Relaxed surfaces of ScAlN2 (Pna21)

Miller indices refer to the conventional cell with roughly a = 5.8 Å, b = 6.7 Å, c = 5.0 Å. A slab's termination, or an adsorbate's site, needn't be the most stable one. Unless it was free, the lattice is the bulk crystal's, which may come from another functional.

A (210) slab (16 Al, 32 N and 16 Sc atoms), relaxed in r2SCAN with the first 25 atoms held:
64
Lattice="4.9871 0 0 0 14.6876 0 0 0 24.9695" pbc="T T F"
Al 2.528 11.343 10.753
N 4.412 11.271 10.878
Sc 4.934 13.275 10.985
N 2.096 13.184 11.065
N 4.59 2.283 11.335
Sc 2.44 2.404 11.325
N 2.096 4.486 11.642
Sc 4.934 4.365 11.652
N 4.59 8.273 11.912
Sc 2.44 8.182 11.992
N 1.918 10.186 12.099
Al 0.034 10.114 12.223
Al 2.528 14.009 12.746
N 1.918 1.093 12.844
N 4.412 14.148 12.781
Al 0.034 1.232 12.879
Al 2.528 5.127 13.402
N 4.412 5.056 13.526
Sc 4.934 7.059 13.633
N 2.096 6.969 13.713
N 4.59 10.755 13.983
Sc 2.44 10.876 13.973
Sc 4.934 12.837 14.3
N 2.096 12.958 14.29
N 4.59 2.057 14.56
N 4.381 11.829 7.543
N 1.884 13.499 7.64
Al 2.618 11.884 7.781
Al 0.117 13.432 7.863
N 4.394 2.994 8.298
Sc 4.935 4.911 8.298
Al 2.61 3.138 8.427
N 2.001 4.845 8.436
Sc 2.47 8.487 8.633
N 4.486 8.443 8.711
Sc 4.905 10.462 8.973
N 2.105 10.563 8.988
Sc 2.442 14.487 9.304
N 4.586 14.551 9.257
N 1.898 1.798 9.422
Al 0.02 1.732 9.508
Al 2.515 5.57 10.101
N 4.405 5.682 10.134
N 1.905 7.343 10.193
Al 0.009 7.459 10.228
Sc 2.421 1.97 14.638
N 1.917 4.001 14.788
Al 0.02 3.929 14.894
Al 2.508 7.757 15.413
N 4.403 7.896 15.453
N 1.913 9.549 15.526
Al 0.02 9.676 15.541
Al 2.49 13.641 16.091
N 4.394 13.605 16.198
N 1.987 0.778 16.259
Sc 4.965 0.903 16.293
N 4.543 4.62 16.603
Sc 2.427 4.674 16.64
N 2.033 6.634 16.868
Sc 4.937 6.598 16.938
N 4.49 10.517 17.155
Al 0.117 12.221 17.167
Sc 2.448 10.441 17.309
N 1.901 12.357 17.309

A (110) slab (12 Al, 24 N and 12 Sc atoms), relaxed in r2SCAN with the first 16 atoms held:
48
Lattice="4.9871 0 0 0 8.8762 0 0 0 27.277" pbc="T T F"
Sc 4.934 0.872 11.832
N 2.096 0.809 11.936
Al 2.528 7.834 12.188
N 4.412 7.803 12.328
N 1.918 3.818 12.859
Al 0.034 3.961 12.85
Al 2.528 2.098 13.294
N 4.412 2.241 13.286
N 1.918 7.132 13.817
Al 0.034 7.101 13.957
N 4.59 5.25 14.209
Sc 2.44 5.187 14.313
Sc 4.934 1.443 15.127
N 2.096 1.555 15.081
N 4.59 8.237 15.445
Sc 2.44 8.35 15.4
Sc 4.959 6.008 7.366
N 1.984 5.998 7.563
N 4.398 4.214 7.983
Al 2.615 4.399 8.093
N 1.893 0.127 8.514
Al 0.137 0.163 8.769
Al 2.487 7.294 8.837
N 4.38 7.385 8.828
Al 0.033 3.412 9.529
N 1.905 3.445 9.454
N 4.588 1.561 9.832
Sc 2.448 1.481 9.876
Sc 4.92 6.57 10.717
N 2.096 6.703 10.684
N 4.59 4.513 11.076
Sc 2.438 4.638 11.062
Sc 4.928 4.615 16.225
N 2.098 4.555 16.316
Al 2.529 2.696 16.57
N 4.412 2.671 16.682
N 1.911 7.597 17.267
Al 0.013 7.752 17.257
Al 2.515 5.853 17.673
N 4.404 6.01 17.672
N 1.919 2.003 18.245
Al 4.983 1.995 18.356
N 4.497 0.167 18.542
Sc 2.475 0.057 18.682
N 2.041 5.291 19.414
Sc 4.933 5.281 19.493
N 4.537 3.304 19.685
Sc 2.449 3.356 19.717

A (320) slab (28 Al, 56 N and 28 Sc atoms), relaxed in r2SCAN:
112
Lattice="4.9871 0 0 0 23.3105 0 0 0 25.2437" pbc="T T F"
Sc 2.455 20.6 7.517
N 1.902 22.506 7.511
N 1.899 5.227 7.604
Sc 4.937 11.333 7.604
Sc 2.437 15.029 7.587
Sc 4.914 16.979 7.638
N 4.515 20.661 7.573
N 4.528 15.013 7.668
N 2.046 17.031 7.679
N 4.39 3.557 7.754
Al 0.134 5.186 7.848
N 1.997 11.29 7.762
Al 0.133 22.355 7.847
N 4.396 9.443 7.886
Al 2.618 3.633 7.959
Al 2.612 9.606 8.008
Sc 2.444 0.319 9.107
N 4.6 6.446 9.114
N 4.591 0.223 9.179
Sc 2.454 6.391 9.16
Al 0.028 8.324 9.223
N 1.905 8.396 9.158
N 1.906 13.987 9.249
Sc 4.932 2.346 9.284
N 2.095 2.468 9.305
Al 2.512 12.217 9.322
N 4.401 12.336 9.316
Al 0.015 14.111 9.268
Al 2.512 17.86 9.32
N 4.405 17.771 9.438
N 2.111 19.741 9.421
Sc 4.925 19.774 9.38
N 1.91 16.94 10.835
N 1.923 22.589 10.837
Sc 4.932 5.339 10.941
N 4.59 15.011 10.914
Al 0.042 22.715 10.882
Al 2.536 3.383 10.98
N 2.111 5.269 11.006
N 4.587 9.062 10.979
Sc 2.441 9.197 10.998
Sc 4.925 11.172 10.963
N 2.102 11.306 10.983
Sc 2.444 14.959 10.979
Al 0.033 16.861 10.959
Al 2.528 20.815 10.968
N 4.412 20.954 11.007
N 4.426 3.323 11.08
N 4.598 0.464 12.41
Sc 2.447 0.392 12.496
N 1.927 2.405 12.453
Al 0.042 2.322 12.552
Al 2.527 6.238 12.629
N 4.414 6.387 12.635
N 1.92 8.018 12.608
Al 0.033 8.167 12.614
N 4.585 17.745 12.605
Sc 2.443 17.873 12.574
N 2.092 19.97 12.639
Al 2.535 12.083 12.692
Sc 4.94 14.013 12.747
Sc 4.937 19.842 12.669
N 4.42 12 12.791
N 2.104 13.941 12.834
Sc 4.934 5.208 14.246
N 4.604 9.136 14.238
N 1.932 11.082 14.164
N 1.918 16.761 14.237
N 4.596 3.099 14.261
Sc 2.431 3.233 14.281
N 2.093 5.343 14.264
Sc 2.439 9.066 14.302
Al 0.042 11.022 14.264
Al 0.034 16.901 14.276
Al 2.526 20.854 14.285
N 2.096 22.705 14.33
Sc 4.937 22.756 14.265
Al 2.536 15.001 14.362
N 4.417 15.126 14.406
N 4.404 20.776 14.409
N 4.605 17.974 15.823
N 1.911 19.945 15.806
N 1.907 2.069 15.928
Al 0.018 2.188 15.921
N 4.588 11.937 15.939
Sc 2.432 17.941 15.864
Al 0.018 19.855 15.923
Al 2.508 0.294 15.975
N 4.399 0.418 15.995
Al 2.522 6.081 16.021
Sc 2.439 12.059 15.96
N 4.398 6.009 16.085
N 2.106 7.959 16.13
Sc 4.947 8.014 16.084
Sc 4.938 14.086 16.137
N 2.097 14.182 16.065
Al 0.119 4.799 17.235
Al 0.125 10.772 17.284
N 1.903 4.962 17.357
Al 2.627 9.219 17.395
Al 2.627 15.361 17.397
N 4.49 3.115 17.481
N 1.897 10.848 17.489
Sc 2.443 3.072 17.64
N 4.393 9.178 17.64
Sc 2.421 20.736 17.606
N 4.539 20.684 17.564
N 2.034 22.702 17.576
N 4.396 15.21 17.733
N 2.021 17.054 17.671
Sc 4.948 17.115 17.726
Sc 4.931 22.686 17.657

A (100) slab (12 Al, 24 N and 12 Sc atoms), relaxed in r2SCAN with the first 20 atoms held:
48
Lattice="4.9871 0 0 0 6.7562 0 0 0 30.4384" pbc="T T F"
Sc 4.934 2.54 11.436
N 2.096 2.425 11.475
N 4.59 5.803 13.207
Sc 2.44 5.918 13.245
Al 2.528 2.525 13.345
N 4.412 2.64 13.431
N 1.918 4.117 14.129
Al 0.034 4.231 14.215
Sc 4.934 0.838 14.315
N 2.096 0.953 14.353
Sc 2.44 4.216 16.124
N 4.59 4.331 16.085
Al 2.528 0.853 16.223
N 4.412 0.739 16.31
N 1.918 6.018 17.007
Al 0.034 5.903 17.094
N 2.096 2.425 17.231
Sc 4.934 2.54 17.193
N 4.59 5.803 18.964
Sc 2.44 5.918 19.002
N 4.469 5.796 7.549
Sc 2.503 5.865 7.461
N 4.397 2.613 7.726
Al 2.643 2.53 7.965
N 1.892 4.132 8.383
Al 4.979 4.221 8.428
Sc 4.922 0.812 8.509
N 2.104 0.877 8.578
Sc 2.443 4.248 10.41
N 4.583 4.33 10.353
Al 2.543 0.838 10.488
N 4.413 0.74 10.555
Al 0.024 5.908 11.335
N 1.909 6.027 11.265
Al 2.517 2.53 19.103
N 4.403 2.648 19.173
N 1.919 4.118 19.884
Al 0.049 4.216 19.95
Sc 4.937 0.87 20.028
N 2.09 0.952 20.085
Sc 2.429 4.19 21.929
N 4.598 4.255 21.86
Al 2.485 0.843 22.01
N 4.386 0.754 22.056
Al 0.15 5.908 22.474
N 1.904 5.991 22.713
N 1.975 2.418 22.889
Sc 0.009 2.487 22.978
